Relaxed structures from a DFT study of F on O's site in amorphous InGaZnO4 of low density (5.24 g/cm³)

They can include metastable forms and reference structures, such as a clean host or a free molecule. Learned potentials proposed many of the starting structures, and made any amorphous part.

A periodic cell (FGa24In24O95Zn24, charge +1), relaxed in r2SCAN:
168
Lattice="13.4899 0 0 0 13.4899 0 0 0 13.4899" pbc="T T T"
O 11.795 0.199 0.017
In 4.908 2.804 0.082
Ga 0.153 4.146 0.052
O 11.57 8.233 0.085
O 10.101 11.207 0.339
O 5.586 0.734 0.45
O 9.338 2.756 0.627
Zn 8.218 12.118 0.567
In 7.588 1.616 0.674
O 7.107 10.541 0.661
O 2.996 2.144 0.788
Ga 7.56 7.351 0.828
O 7.839 5.547 0.949
O 0.525 9.19 1.294
In 3.827 0.166 1.51
O 8.804 0.155 1.522
O 10.783 4.88 1.577
O 2.525 6.647 1.563
Zn 2.373 8.661 1.621
O 6.28 3.006 1.717
Zn 0.67 6.112 1.691
Ga 12.396 8.46 1.732
O 3.412 10.303 1.731
Zn 10.736 0.462 1.844
O 0.677 4.091 1.804
F 5.203 5.754 2.012
Ga 9.994 3.348 2.228
Ga 10.432 10.981 2.189
Ga 7.273 10.048 2.383
O 7.406 8.129 2.474
In 1.881 2.68 2.696
In 6.948 4.665 2.705
O 12.736 6.91 2.686
O 11.196 2.115 2.794
O 11.263 9.44 2.77
O 11.318 12.387 2.9
O 2.502 0.721 3.014
Ga 11.305 5.814 3.071
O 8.89 10.465 3.06
In 3.492 5.822 3.28
Ga 4.227 10.787 3.312
O 4.564 12.63 3.261
O 8.662 3.699 3.435
O 4.06 7.805 3.484
O 5.858 9.918 3.499
O 3.413 3.777 3.567
Ga 5.906 7.916 3.711
Zn 9.643 8.702 3.735
O 10.091 6.837 4.061
O 0.495 2.24 4.213
Ga 12.218 2.743 4.22
O 6.774 6.117 4.248
Ga 3.642 0.334 4.41
O 11.829 4.566 4.373
Zn 11.965 11.813 4.562
O 3.191 10.353 4.736
Zn 8.977 3.314 5.176
O 4.463 1.724 5.282
Zn 8.588 6.34 5.275
Zn 3.517 8.55 5.293
Ga 3.942 3.534 5.439
O 3.708 5.581 5.396
O 0.118 12.247 5.505
O 11.798 1.524 5.552
O 5.611 8.155 5.581
O 8.738 8.906 5.576
In 0.396 0.791 5.736
Zn 2.088 11.485 5.804
O 11.435 10.646 5.992
O 2.773 13.296 5.953
O 9.697 4.91 6.141
In 11.589 5.891 6.197
O 5.681 3.956 6.259
In 5.544 6.054 6.28
Ga 7.153 8.635 6.494
O 2.497 3.619 6.625
Ga 10.268 9.377 6.604
Zn 2.011 5.631 6.653
O 2.569 7.682 6.677
O 8.8 2.458 6.789
O 0.022 5.75 6.819
Zn 10.553 1.349 6.94
O 7.478 6.786 6.949
Zn 4.274 0.735 7.03
O 11.04 7.767 7.033
Zn 13.109 11 7.097
O 1.478 10.485 7.308
O 6.172 0.718 7.564
O 0.568 1.478 7.624
In 6.765 2.75 7.563
Ga 9.724 4.063 7.848
Ga 1.825 8.816 7.888
O 6.515 9.586 7.88
Ga 2.001 2.579 8.039
O 10.281 0.03 8.23
O 9.678 10.062 8.226
Zn 10.612 11.736 8.439
O 11.006 2.774 8.456
O 10.792 5.495 8.539
O 5.185 6.56 8.503
O 3.459 1.582 8.568
O 8.026 4.288 8.609
Zn 13.486 6.423 8.597
O 2.119 5.731 8.714
O 0.309 8.315 8.78
Zn 10.508 7.446 8.888
O 12.398 11.189 8.867
Zn 12.928 2.218 9.029
Zn 5.099 8.953 9.044
Ga 6.885 0.064 9.116
In 7.222 6.245 9.051
Ga 3.542 6.663 9.325
O 3.204 8.576 9.352
In 7.996 9.703 9.403
O 5.832 3.081 9.501
O 7.656 11.944 9.514
O 1.127 3.131 9.563
O 8.707 7.592 9.606
O 8.114 1.319 9.771
In 10.22 1.236 9.956
Ga 4.575 1.848 9.991
In 12.742 9.636 10.09
Zn 11.209 4.608 10.197
O 5.405 0.197 10.275
O 13.009 5.615 10.363
O 6.372 8.708 10.438
O 12.207 1.316 10.594
In 7.71 3.24 10.57
In 1.486 4.866 10.596
O 11.144 8.323 10.654
O 9.864 3.24 11.015
O 7.546 5.462 11.044
O 3.002 6.402 11.144
Ga 8.475 12.182 11.133
Zn 2.199 8.314 11.203
O 10.166 12.851 11.183
Zn 8.994 6.834 11.411
O 8.614 10.323 11.431
O 0.345 8.53 11.546
O 3.891 2.065 11.69
O 10.58 5.786 11.835
In 12.376 6.996 11.971
O 12.085 10.724 12.05
O 5.208 10.881 12.072
O 1.621 10.925 12.218
In 5.424 12.965 12.207
Ga 12.587 1.415 12.352
O 1.558 3.814 12.392
In 6.679 9.389 12.356
Zn 1.538 12.72 12.392
O 7.533 13.029 12.442
O 0.919 0.951 12.462
Ga 2.285 2.163 12.526
O 6.87 2.994 12.514
In 10.266 9.403 12.458
Ga 11.189 12.241 12.593
In 6.587 5.145 12.813
O 8.557 8.082 12.929
O 12.25 3.112 12.989
In 10.346 4.088 12.96
O 4.588 4.782 12.983
O 3.063 8.54 12.975
Zn 0.192 9.866 13.015
In 3.491 10.589 13.158
O 3.411 12.769 13.179
O 0.012 5.94 13.335
In 3.84 6.657 13.251
O 5.954 7.428 13.285

A periodic cell (FGa24In24O95Zn24, charge +1), relaxed in HSE06:
168
Lattice="13.4899 0 0 0 13.4899 0 0 0 13.4899" pbc="T T T"
O 11.808 0.188 0.015
Ga 0.155 4.138 0.04
In 4.906 2.815 0.067
O 11.567 8.24 0.078
O 10.102 11.21 0.345
O 5.587 0.752 0.433
O 9.31 2.789 0.616
Zn 8.218 12.129 0.568
In 7.573 1.64 0.692
O 7.124 10.534 0.668
O 3.003 2.153 0.781
Ga 7.541 7.361 0.817
O 7.806 5.56 0.941
O 0.509 9.205 1.29
In 3.841 0.188 1.507
O 8.79 0.181 1.516
O 10.763 4.887 1.584
O 2.522 6.647 1.573
Zn 2.35 8.662 1.615
O 6.265 3.017 1.71
Zn 0.668 6.093 1.686
Ga 12.392 8.463 1.726
O 3.414 10.287 1.724
O 0.694 4.069 1.784
Zn 10.73 0.458 1.859
F 5.19 5.741 2.021
Ga 9.965 3.362 2.218
Ga 10.427 10.977 2.189
Ga 7.269 10.043 2.388
O 7.386 8.128 2.464
In 1.877 2.675 2.712
In 6.943 4.672 2.691
O 12.729 6.912 2.669
O 11.161 2.131 2.791
O 11.265 9.444 2.766
O 11.312 12.376 2.91
O 2.552 0.749 3.029
Ga 11.298 5.827 3.067
O 8.887 10.463 3.055
O 4.578 12.628 3.224
In 3.491 5.821 3.286
Ga 4.224 10.789 3.3
O 8.637 3.693 3.429
O 4.072 7.783 3.49
O 5.853 9.917 3.493
O 3.374 3.793 3.586
Ga 5.906 7.912 3.712
Zn 9.651 8.711 3.748
O 10.085 6.841 4.057
O 0.447 2.212 4.184
Ga 12.189 2.77 4.197
O 6.777 6.107 4.238
Ga 3.7 0.333 4.413
O 11.832 4.589 4.369
Zn 11.994 11.768 4.553
O 3.17 10.334 4.698
Zn 8.963 3.319 5.172
O 4.482 1.74 5.287
Zn 8.586 6.329 5.268
Zn 3.513 8.544 5.278
Ga 3.944 3.536 5.447
O 3.723 5.582 5.397
O 0.127 12.277 5.51
O 11.737 1.583 5.552
O 5.627 8.149 5.578
O 8.746 8.922 5.589
In 0.265 0.816 5.729
Zn 2.135 11.481 5.826
O 11.462 10.619 5.994
O 2.951 13.204 5.962
O 9.706 4.9 6.142
In 11.585 5.89 6.206
O 5.679 3.97 6.281
In 5.547 6.058 6.277
Ga 7.16 8.633 6.495
O 2.495 3.619 6.619
Ga 10.275 9.377 6.618
Zn 2.008 5.63 6.654
O 2.56 7.688 6.668
O 8.768 2.465 6.786
O 0.008 5.757 6.817
Zn 10.491 1.355 6.949
O 7.475 6.781 6.943
Zn 4.319 0.687 7.038
O 11.029 7.758 7.035
Zn 13.129 10.996 7.104
O 1.494 10.48 7.31
O 6.206 0.725 7.585
O 0.58 1.458 7.6
In 6.75 2.758 7.567
Ga 9.718 4.058 7.85
Ga 1.834 8.813 7.889
O 6.529 9.581 7.879
Ga 2.014 2.559 8.018
O 10.304 0.029 8.246
O 9.678 10.064 8.231
O 10.993 2.769 8.456
O 10.776 5.489 8.541
O 5.197 6.544 8.517
Zn 10.626 11.732 8.458
O 3.478 1.584 8.557
O 8.025 4.279 8.615
Zn 0.01 6.433 8.595
O 2.128 5.74 8.716
O 0.319 8.324 8.783
Zn 10.483 7.436 8.888
O 12.408 11.168 8.875
Zn 12.939 2.193 9.02
In 7.228 6.225 9.039
Ga 6.898 0.072 9.141
Zn 5.104 8.984 9.057
Ga 3.554 6.662 9.332
O 3.214 8.569 9.347
In 7.998 9.711 9.404
O 1.128 3.137 9.521
O 5.85 3.055 9.508
O 7.665 11.948 9.52
O 8.681 7.588 9.605
O 8.13 1.308 9.814
In 10.228 1.239 9.962
Ga 4.576 1.84 9.991
In 12.732 9.617 10.09
Zn 11.204 4.621 10.201
O 5.406 0.193 10.291
O 13.018 5.62 10.365
O 6.375 8.775 10.449
O 12.205 1.327 10.6
In 7.716 3.232 10.578
In 1.484 4.856 10.571
O 11.142 8.314 10.657
O 9.863 3.244 11.018
O 7.536 5.458 11.039
O 2.998 6.392 11.14
Ga 8.485 12.178 11.135
Zn 2.193 8.298 11.209
O 10.166 12.859 11.196
Zn 8.984 6.83 11.415
O 8.635 10.322 11.427
O 0.335 8.526 11.542
O 3.883 2.088 11.68
O 10.581 5.781 11.844
In 12.372 6.993 11.975
O 12.071 10.72 12.049
O 5.202 10.885 12.113
O 1.633 10.927 12.229
In 5.428 12.956 12.215
O 0.929 0.954 12.45
Ga 12.596 1.405 12.354
O 1.539 3.808 12.36
In 6.686 9.409 12.366
Zn 1.572 12.728 12.39
O 7.523 13 12.437
Ga 2.286 2.172 12.528
O 6.864 3.007 12.514
In 10.268 9.403 12.457
Ga 11.187 12.237 12.598
In 6.584 5.147 12.8
O 8.555 8.086 12.929
O 12.251 3.098 12.997
In 10.361 4.077 12.953
O 4.596 4.799 12.994
O 3.062 8.533 12.974
Zn 0.19 9.873 13.003
In 3.484 10.584 13.169
O 3.424 12.769 13.198
O 13.475 5.926 13.339
In 3.843 6.664 13.255
O 5.947 7.441 13.271

A periodic cell (FGa24In24O95Zn24, charge -1), relaxed in r2SCAN:
168
Lattice="13.4899 0 0 0 13.4899 0 0 0 13.4899" pbc="T T T"
Ga 0.139 4.127 0.035
In 4.977 2.824 0.071
O 11.659 8.271 0.058
O 10.147 11.19 0.312
O 5.621 0.721 0.419
O 9.444 2.651 0.587
Zn 8.242 12.077 0.559
In 7.649 1.578 0.675
O 7.205 10.467 0.667
O 3.051 2.172 0.798
Ga 7.734 7.363 0.873
O 7.935 5.532 0.963
O 0.591 9.143 1.337
O 8.881 0.108 1.482
In 3.869 0.204 1.505
O 2.623 6.581 1.482
O 10.807 4.81 1.57
Zn 0.776 6.119 1.604
O 6.338 2.918 1.702
Ga 12.436 8.436 1.736
Zn 10.821 0.401 1.775
O 0.653 4.075 1.784
O 3.351 10.42 1.824
Zn 2.385 8.683 1.97
Ga 10.123 3.203 2.208
F 5.258 5.456 2.21
Ga 10.439 10.987 2.187
O 8.033 8.2 2.447
Ga 7.42 10.001 2.409
O 12.826 6.864 2.63
O 11.426 2.032 2.665
In 1.844 2.665 2.691
In 7.131 4.529 2.691
O 11.23 9.395 2.712
O 11.452 12.346 2.831
O 2.466 0.691 2.969
Ga 11.438 5.718 3.021
O 8.911 10.704 3.142
O 8.745 3.329 3.35
In 3.479 5.832 3.285
O 4.614 12.74 3.299
Ga 5.477 8.06 3.442
O 5.851 9.95 3.356
Ga 4.253 10.919 3.352
O 3.478 7.984 3.53
O 3.285 3.787 3.627
Zn 9.649 8.579 3.596
Ga 12.249 2.645 4.217
O 10.409 6.802 4.173
O 0.538 2.19 4.264
O 11.924 4.473 4.318
Ga 3.575 0.379 4.408
Zn 11.975 11.817 4.544
O 7.335 5.339 4.615
O 3.374 10.495 4.89
Zn 8.695 3.725 5.168
O 4.404 1.752 5.277
O 3.785 5.599 5.375
Zn 8.784 6.512 5.413
O 5.555 8.04 5.393
Zn 3.436 8.633 5.403
O 11.796 1.424 5.529
Ga 3.871 3.557 5.47
O 8.719 8.752 5.487
O 0.12 12.201 5.522
In 0.408 0.746 5.778
O 11.406 10.624 5.938
Zn 2.095 11.511 5.88
In 5.743 5.914 6.042
In 11.671 5.997 5.988
O 2.701 13.358 5.963
O 9.837 4.988 6.191
O 5.535 3.887 6.441
Ga 7.046 8.62 6.36
Ga 10.218 9.36 6.531
O 2.432 3.676 6.648
O 8.766 2.581 6.7
Zn 2.03 5.678 6.676
O 2.512 7.681 6.72
Zn 10.427 1.42 6.835
O 0.024 5.799 6.783
Zn 4.266 0.804 7.025
O 7.435 6.835 6.962
O 11 7.772 7.009
Zn 13.067 10.947 7.077
O 1.446 10.458 7.33
O 6.154 0.713 7.562
O 0.572 1.48 7.646
In 6.814 2.737 7.589
Ga 9.779 4.124 7.849
O 6.46 9.572 7.773
Ga 1.771 8.791 7.952
O 10.244 0.052 8.135
Ga 1.978 2.615 8.059
O 9.574 10.108 8.096
Zn 10.554 11.75 8.334
O 10.995 2.763 8.405
O 3.454 1.629 8.578
O 8.054 4.322 8.603
Zn 13.396 6.386 8.587
O 5.171 6.667 8.587
O 10.803 5.512 8.654
O 2.092 5.738 8.738
O 0.206 8.299 8.754
O 12.316 11.161 8.825
Zn 10.492 7.438 8.859
Zn 12.891 2.253 8.99
In 7.189 6.251 9.039
Zn 5.096 8.834 8.967
Ga 6.872 0.067 9.114
In 7.944 9.711 9.334
Ga 3.521 6.652 9.361
O 3.151 8.575 9.367
O 5.86 3.085 9.521
O 7.644 11.948 9.496
O 1.083 3.156 9.571
O 8.682 7.62 9.558
O 8.11 1.344 9.713
In 10.219 1.22 9.889
Ga 4.59 1.868 9.995
In 12.713 9.642 10.088
O 5.398 0.201 10.278
Zn 11.214 4.596 10.262
O 13.011 5.609 10.376
O 6.346 8.784 10.416
O 12.206 1.288 10.542
In 7.737 3.267 10.568
In 1.48 4.878 10.623
O 11.132 8.309 10.647
O 9.882 3.223 11.003
O 7.564 5.479 11.03
Ga 8.485 12.15 11.114
O 10.17 12.843 11.136
O 2.993 6.387 11.173
Zn 2.241 8.354 11.222
Zn 9.03 6.842 11.343
O 8.631 10.304 11.383
O 0.37 8.534 11.522
O 3.918 2.1 11.694
O 10.589 5.789 11.87
In 12.392 7 11.95
O 12.109 10.708 12.011
O 5.223 10.88 12.17
In 5.439 12.946 12.207
Ga 12.603 1.415 12.293
O 1.612 10.934 12.305
O 0.942 0.973 12.447
O 1.574 3.809 12.405
In 6.695 9.364 12.367
In 10.275 9.394 12.45
O 7.557 13.004 12.428
Ga 2.322 2.171 12.55
O 6.945 3.023 12.524
Ga 11.206 12.223 12.538
Zn 1.535 12.729 12.455
In 6.654 5.198 12.835
O 12.251 3.115 12.909
O 8.624 8.052 12.865
O 3.192 8.575 12.902
In 10.325 4.083 12.963
O 4.664 4.809 12.993
Zn 0.212 9.81 13.039
In 3.887 6.684 13.241
In 3.486 10.596 13.248
O 3.415 12.793 13.187
O 0.023 5.921 13.297
O 11.85 0.168 13.44
O 6.066 7.422 13.373

A periodic cell (FGa24In24O95Zn24, charge -1), relaxed in HSE06:
168
Lattice="13.4899 0 0 0 13.4899 0 0 0 13.4899" pbc="T T T"
Ga 0.128 4.113 0.021
In 4.999 2.85 0.063
O 11.651 8.273 0.051
O 10.157 11.183 0.324
O 5.623 0.732 0.39
O 9.431 2.661 0.568
Zn 8.249 12.065 0.559
In 7.656 1.564 0.651
O 7.233 10.443 0.678
O 3.082 2.202 0.789
O 7.905 5.535 0.937
Ga 7.725 7.366 0.86
O 0.559 9.156 1.348
O 8.891 0.113 1.46
In 3.897 0.238 1.501
O 2.634 6.572 1.478
O 10.798 4.793 1.574
Zn 0.792 6.096 1.581
O 6.368 2.874 1.685
Ga 12.42 8.419 1.732
Zn 10.837 0.373 1.783
O 0.653 4.052 1.76
O 3.321 10.438 1.858
Zn 2.319 8.724 2.06
Ga 10.121 3.182 2.188
F 5.22 5.248 2.175
Ga 10.427 10.969 2.2
O 8.075 8.2 2.417
Ga 7.418 9.976 2.423
In 7.154 4.5 2.645
O 12.828 6.843 2.601
O 11.415 2.017 2.667
In 1.85 2.687 2.701
O 11.215 9.374 2.708
O 11.451 12.315 2.842
O 2.51 0.736 2.955
Ga 11.458 5.691 3.016
O 8.894 10.715 3.143
O 8.749 3.307 3.331
In 3.532 5.872 3.274
O 5.83 9.92 3.321
O 4.615 12.75 3.288
Ga 5.418 8.015 3.384
Ga 4.263 10.926 3.366
O 3.339 7.998 3.582
Zn 9.654 8.542 3.591
O 3.217 3.845 3.66
O 0.529 2.152 4.241
Ga 12.248 2.628 4.209
O 10.447 6.781 4.178
O 11.941 4.456 4.315
Ga 3.595 0.399 4.401
O 7.392 5.337 4.551
Zn 11.994 11.794 4.554
O 3.415 10.52 4.92
Zn 8.717 3.714 5.146
O 4.395 1.78 5.28
O 3.817 5.618 5.368
Zn 8.813 6.51 5.428
O 5.559 8.046 5.369
Zn 3.457 8.644 5.427
O 11.795 1.424 5.532
Ga 3.865 3.588 5.47
O 8.718 8.723 5.493
O 0.128 12.207 5.536
In 0.395 0.745 5.773
In 5.799 5.901 5.887
O 11.416 10.601 5.948
Zn 2.125 11.522 5.906
O 2.724 13.367 5.947
In 11.679 5.991 5.98
O 9.856 4.972 6.186
O 5.567 3.906 6.401
Ga 7.029 8.603 6.354
Ga 10.214 9.35 6.533
O 8.752 2.58 6.687
O 2.454 3.714 6.672
Zn 2.046 5.713 6.695
Zn 10.413 1.412 6.834
O 0.018 5.826 6.78
O 2.529 7.706 6.76
O 7.398 6.803 6.94
Zn 4.264 0.806 7.024
O 10.976 7.753 7.002
Zn 13.086 10.938 7.093
O 1.468 10.476 7.353
O 6.157 0.724 7.573
O 0.592 1.489 7.623
In 6.801 2.745 7.566
Ga 9.772 4.108 7.842
O 6.47 9.549 7.774
Ga 1.788 8.814 7.986
O 10.248 0.05 8.144
Ga 1.983 2.632 8.056
O 9.562 10.107 8.086
Zn 10.559 11.743 8.322
O 10.988 2.753 8.398
O 3.454 1.642 8.579
O 8.046 4.302 8.591
Zn 13.422 6.417 8.586
O 10.757 5.501 8.661
O 2.091 5.764 8.766
O 5.182 6.716 8.759
O 0.205 8.331 8.755
O 12.311 11.144 8.833
Zn 10.453 7.423 8.85
Zn 12.899 2.229 8.978
In 7.187 6.217 9.01
Zn 5.11 8.826 9.005
Ga 6.874 0.08 9.125
In 7.943 9.731 9.332
Ga 3.504 6.672 9.425
O 3.139 8.591 9.405
O 5.875 3.059 9.506
O 1.069 3.181 9.544
O 8.639 7.617 9.54
O 7.651 11.964 9.498
O 8.121 1.33 9.748
In 10.224 1.222 9.888
Ga 4.591 1.865 9.995
In 12.683 9.63 10.095
O 5.394 0.197 10.288
Zn 11.2 4.614 10.264
O 13.001 5.629 10.37
O 6.355 8.916 10.444
O 12.204 1.291 10.541
In 7.738 3.257 10.56
In 1.454 4.882 10.621
O 11.114 8.296 10.649
O 9.877 3.224 10.997
O 7.57 5.47 11.008
Ga 8.491 12.158 11.114
O 2.94 6.387 11.212
O 10.163 12.87 11.164
Zn 9.022 6.846 11.329
Zn 2.224 8.377 11.254
O 8.664 10.32 11.379
O 0.345 8.54 11.526
O 3.922 2.125 11.685
O 10.581 5.782 11.881
In 12.379 6.999 11.954
O 12.086 10.703 12.005
In 5.433 12.939 12.21
Ga 12.618 1.401 12.287
O 1.613 10.938 12.348
O 5.212 10.893 12.255
O 0.96 0.983 12.437
O 1.55 3.798 12.381
In 6.695 9.391 12.389
O 7.545 12.981 12.43
O 6.946 3.044 12.511
In 10.267 9.393 12.454
Ga 11.198 12.218 12.544
Zn 1.561 12.739 12.476
Ga 2.337 2.186 12.555
In 6.648 5.222 12.797
O 12.245 3.096 12.907
In 10.333 4.067 12.949
O 8.624 8.052 12.854
O 3.23 8.585 12.889
O 4.674 4.83 12.964
Zn 0.191 9.82 13.041
O 3.42 12.798 13.218
O 13.488 5.903 13.288
In 3.878 6.691 13.252
O 6.073 7.425 13.349
In 3.47 10.594 13.295
O 11.881 0.148 13.434
